Relaxed point defects in Zn3Ge3Ga4N10 (P21)

Each is one defect in a periodic cell, named by the atoms that it adds and removes. Nearby atoms may have rearranged, and its site needn't be the most stable one. Unless it was free, the lattice is the bulk crystal's, which may come from another functional.

Mg in place of one Ga atom (Ga31Ge24MgN80Zn24, atomic moments summing to 0.7 μB), loosely relaxed in r2SCAN:
160
Lattice="6.3995 -10.3737 0.0245 6.3995 10.3737 0.0245 -1.5555 0 13.6736" pbc="T T T"
N 1.77 -0.606 0.761
N 8.009 -5.717 0.869
Zn 1.609 -2.594 0.892
N 8.052 -0.561 0.887
Zn 1.636 2.636 0.891
Zn 8.024 2.572 0.941
N 8.026 4.597 0.86
Ge 4.81 -7.738 0.985
N 4.776 -5.866 1.015
Ge 4.811 -2.592 0.96
Zn 8.014 -2.608 0.952
N 4.857 -0.72 1.012
Ge 4.807 2.579 0.957
N 4.789 4.448 1.021
Ge 4.818 7.696 1.021
N 11.304 -0.872 1.613
Mg 0.238 0.197 1.681
N 6.342 -8.247 1.845
Ga 3.184 -5.168 1.838
Ga 6.397 -5.193 1.839
N 3.291 -3.232 1.842
Ga 3.252 -0.011 1.815
Ga 6.432 -0.007 1.849
N 3.296 1.94 1.842
Ga 6.419 5.109 1.819
N 6.349 7.011 1.796
N 9.675 -3.281 1.897
N 6.315 -3.24 1.859
N 6.322 1.941 1.856
N 9.701 1.939 1.884
Ga 3.189 5.161 1.855
Ga 9.582 -0.003 1.957
N 5.643 9.492 2.988
Ga 6.286 7.744 3.586
Ga 6.372 -7.743 3.686
N 6.458 -5.798 3.677
Ga 3.162 -2.579 3.662
Ga 6.362 -2.596 3.694
Ga 9.563 -2.592 3.718
N 3.083 -0.636 3.662
N 6.424 -0.645 3.672
Ga 3.185 2.581 3.671
Ga 6.374 2.586 3.695
Ga 9.572 2.602 3.709
N 3.078 4.523 3.687
N 6.464 4.522 3.657
N 9.475 4.555 3.703
N 9.371 -0.663 3.755
N 1.525 -3.268 4.439
N 7.964 -3.309 4.523
Ge 1.535 0.006 4.539
N 1.579 1.898 4.48
N 7.971 1.88 4.52
N 4.765 -8.337 4.648
Zn 4.765 -5.171 4.595
Ge 7.962 -5.176 4.582
Zn 4.754 0.007 4.605
Ge 7.902 0.007 4.611
Zn 11.117 0.003 4.553
Zn 4.771 5.161 4.589
Ge 7.945 5.214 4.558
N 4.742 -3.14 4.655
N 4.766 2.034 4.661
N 4.736 7.175 4.663
Ge 4.825 -7.777 6.432
N 7.944 -5.748 6.371
Zn 1.609 -2.589 6.364
Ge 4.82 -2.586 6.437
Zn 8.013 -2.592 6.421
N 11.319 -0.719 6.439
N 1.561 -0.56 6.355
N 7.926 -0.562 6.394
Zn 1.619 2.593 6.385
Ge 4.827 2.6 6.443
Zn 8.015 2.606 6.417
N 7.94 4.642 6.351
Ge 4.827 7.776 6.419
N 4.9 -5.908 6.478
N 4.909 -0.718 6.488
N 4.903 4.465 6.484
Ge 0.015 0.007 7.246
N 6.333 -8.498 7.254
Zn 3.217 -5.182 7.314
Ge 6.41 -5.18 7.294
N 6.327 -3.311 7.262
Zn 3.233 0.013 7.314
Ge 6.409 0.01 7.319
Zn 9.632 -0.003 7.318
N 6.335 1.879 7.268
Zn 3.22 5.195 7.319
Ge 6.412 5.198 7.291
N 6.334 7.066 7.253
N 3.286 -3.153 7.359
N 9.698 -3.146 7.397
N 3.296 2.038 7.371
N 9.695 2.03 7.392
N 0.078 -0.552 9.033
Zn 6.463 -7.768 9.135
N 6.477 -5.734 9.08
Ge 3.276 -2.582 9.146
Zn 6.46 -2.586 9.146
N 6.48 -0.551 9.101
N 6.477 4.639 9.077
Zn 6.464 7.788 9.135
N 3.264 -5.899 9.222
Ge 9.679 -2.578 9.181
N 3.28 -0.709 9.212
N 9.672 -0.703 9.243
Ge 3.278 2.613 9.155
Zn 6.463 2.608 9.15
Ge 9.679 2.603 9.178
N 3.264 4.485 9.229
Ga 4.866 -5.174 10.039
N 1.756 -3.234 10.013
Ga 1.675 0.015 9.991
Ga 11.284 0.013 10.048
N 1.755 1.962 10.017
Ga 4.87 5.201 10.043
Ga 8.064 5.197 10.048
N 4.773 -8.419 10.075
Ga 8.062 -5.17 10.054
N 4.769 -3.231 10.069
N 8.157 -3.221 10.059
Ga 4.87 0.016 10.05
Ga 8.07 0.012 10.052
N 4.771 1.959 10.074
N 8.159 1.954 10.057
N 4.772 7.147 10.077
Ga 1.679 -2.589 11.85
N 1.619 -0.645 11.795
Ga 4.877 -7.762 11.895
N 4.954 -5.82 11.873
Ga 4.86 -2.583 11.891
Ga 8.071 -2.585 11.9
N 4.98 -0.641 11.875
N 8.011 -0.632 11.914
Ga 1.682 2.609 11.856
Ga 4.859 2.603 11.896
Ga 8.07 2.606 11.893
N 7.98 4.543 11.873
N 1.582 4.559 11.858
N 4.948 4.552 11.876
Ga 4.871 7.785 11.9
N 4.984 9.735 11.876
N 6.466 -3.292 12.702
Ge 0.137 0.003 12.711
Zn 9.707 0.07 12.678
N 0.083 1.884 12.663
N 6.469 1.881 12.7
N 6.476 7.057 12.679
Zn 3.255 -5.173 12.789
Ge 6.464 -5.166 12.766
N 3.26 -3.142 12.845
Zn 3.274 -0.008 12.783
Ge 6.476 0.012 12.782
N 3.261 2.029 12.844
Zn 3.259 5.197 12.805
Ge 6.468 5.188 12.763
N 9.665 2.043 12.895
N 3.257 7.271 12.875
